Relaxed structures: Pnnm InS(010) on I4/mmm Bi2O2Te(101)

3 cells of InS(010) on 2 of Bi2O2Te(101), with [001] along [010]; the film is strained by +0.6% and −1.2% in the plane and +0.8% along its normal. The learned potential PET-MAD placed the film on the substrate, for up to three pairs of terminations. DFT then relaxed up to 6 Å on each side of the interface, with the rest of the substrate held and the rest of the film rigid, and the same atoms of each slab alone.

The interface (24 Bi, 30 In, 24 O, 30 S and 12 Te atoms), relaxed in r2SCAN+rVV10:
120
Lattice="3.9797 0 0 0 13.3053 0 0 0 64" pbc="T T F"
Bi 3.97 1.499 7.114
Bi 1.98 8.152 7.114
O 1.988 2.646 7.37
O 3.978 9.298 7.37
Te 0 5.936 8.044
Te 1.99 12.588 8.044
O 3.979 2.259 9.16
O 1.989 8.912 9.16
Bi 1.988 3.418 9.391
Bi 3.978 10.07 9.391
Bi 3.979 0.477 10.711
Bi 1.989 7.129 10.711
O 1.991 1.7 11.019
O 0.002 8.352 11.019
Te 0 4.761 11.953
Te 1.99 11.414 11.953
O 0 1.137 12.902
O 1.99 7.79 12.902
Bi 1.99 2.31 13.27
Bi 0 8.963 13.27
Bi 1.99 6.022 14.433
Bi 0 12.675 14.433
O 1.99 0.542 14.801
O 0 7.195 14.801
Te 0 3.571 15.75
Te 1.99 10.224 15.75
O 1.99 6.6 16.7
O 0 13.252 16.7
Bi 1.99 1.12 17.067
Bi 0 7.772 17.067
Bi 1.99 4.832 18.231
Bi 0 11.485 18.231
O 0 6.005 18.598
O 1.99 12.657 18.598
Te 0 2.381 19.548
Te 1.99 9.033 19.548
O 1.99 5.409 20.497
O 0 12.062 20.497
Bi 0 6.582 20.865
Bi 1.99 13.235 20.865
Bi 1.99 3.642 22.028
Bi 0 10.294 22.028
O 0 4.814 22.396
O 1.99 11.467 22.396
Te 3.976 1.17 23.285
Te 1.989 7.835 23.319
O 1.987 4.252 24.262
O 3.979 10.885 24.29
Bi 3.976 5.439 24.593
Bi 2.002 12.121 24.601
Bi 1.981 2.486 25.947
Bi 0.002 9.188 25.897
O 1.994 10.314 26.139
O 3.973 3.675 26.157
Te 3.971 0.041 27.137
Te 1.992 6.608 27.269
O 0.006 9.973 27.939
O 1.983 3.25 27.953
Bi 3.958 4.415 28.204
Bi 1.985 11.059 28.212
S 2.057 9.081 30.628
S 0.603 12.569 30.926
S 2.376 3.062 31.278
In 0.079 9.987 31.74
In 2.604 0.504 31.837
In 0.4 3.965 32.647
In 3.278 0.986 34.485
In 3.501 5.926 34.481
In 3.471 10.233 34.469
S 1.519 7.501 34.795
S 1.324 2.741 34.856
S 1.473 11.883 34.891
S 3.423 0.772 36.943
S 3.423 5.207 36.943
S 3.423 9.642 36.943
In 1.435 3.627 37.306
In 1.435 8.062 37.306
In 1.435 12.497 37.306
In 1.433 2.623 39.894
In 1.433 7.058 39.894
In 1.433 11.493 39.894
S 3.424 1.043 40.258
S 3.424 5.478 40.258
S 3.424 9.913 40.258
S 1.434 3.259 42.335
S 1.434 7.694 42.335
S 1.434 12.129 42.335
In 3.422 0.405 42.696
In 3.422 4.84 42.696
In 3.422 9.275 42.696
In 3.425 1.407 45.287
In 3.425 5.842 45.287
In 3.425 10.277 45.287
S 1.433 2.986 45.649
S 1.433 7.421 45.649
S 1.433 11.856 45.649
S 3.423 0.772 47.725
S 3.423 5.207 47.725
S 3.423 9.642 47.725
In 1.435 3.627 48.088
In 1.435 8.062 48.088
In 1.435 12.497 48.088
In 1.433 2.623 50.676
In 1.433 7.058 50.676
In 1.433 11.493 50.676
S 3.424 1.043 51.04
S 3.424 5.478 51.04
S 3.424 9.913 51.04
S 1.434 3.254 53.137
S 1.434 7.689 53.137
S 1.434 12.124 53.137
In 3.424 0.401 53.473
In 3.424 4.837 53.473
In 3.424 9.272 53.473
In 3.411 1.724 55.913
In 3.411 6.159 55.913
In 3.411 10.594 55.913
S 1.424 2.777 56.887
S 1.424 7.213 56.887
S 1.424 11.648 56.887

The strained slab of Pnnm InS(010) alone (30 In and 30 S atoms), relaxed in r2SCAN+rVV10:
60
Lattice="3.9797 0 0 0 13.3053 0 0 0 40.32" pbc="T T F"
S 2.072 9.037 7.009
S 0.579 12.584 7.209
S 2.286 3.002 7.685
In 0.091 9.993 8.004
In 2.573 0.416 8.204
In 0.299 3.86 9.041
In 3.272 0.899 10.834
In 3.543 5.892 10.83
In 3.468 10.189 10.772
S 1.552 7.447 11.134
S 1.335 2.689 11.215
S 1.468 11.853 11.246
S 3.429 0.737 13.284
S 3.429 5.172 13.284
S 3.429 9.607 13.284
In 1.441 3.592 13.647
In 1.441 8.027 13.647
In 1.441 12.462 13.647
In 1.439 2.588 16.235
In 1.439 7.023 16.235
In 1.439 11.458 16.235
S 3.43 1.008 16.599
S 3.43 5.444 16.599
S 3.43 9.879 16.599
S 1.44 3.224 18.676
S 1.44 7.659 18.676
S 1.44 12.094 18.676
In 3.428 0.37 19.038
In 3.428 4.805 19.038
In 3.428 9.24 19.038
In 3.431 1.372 21.628
In 3.431 5.807 21.628
In 3.431 10.242 21.628
S 1.439 2.951 21.99
S 1.439 7.386 21.99
S 1.439 11.821 21.99
S 3.429 0.737 24.066
S 3.429 5.172 24.066
S 3.429 9.607 24.066
In 1.441 3.592 24.43
In 1.441 8.027 24.43
In 1.441 12.462 24.43
In 1.439 2.588 27.018
In 1.439 7.023 27.018
In 1.439 11.458 27.018
S 3.43 1.008 27.381
S 3.43 5.444 27.381
S 3.43 9.879 27.381
S 1.44 3.219 29.478
S 1.44 7.654 29.478
S 1.44 12.089 29.478
In 3.43 0.367 29.814
In 3.43 4.802 29.814
In 3.43 9.237 29.814
In 3.418 1.689 32.254
In 3.418 6.124 32.254
In 3.418 10.559 32.254
S 1.43 2.743 33.228
S 1.43 7.178 33.228
S 1.43 11.613 33.228
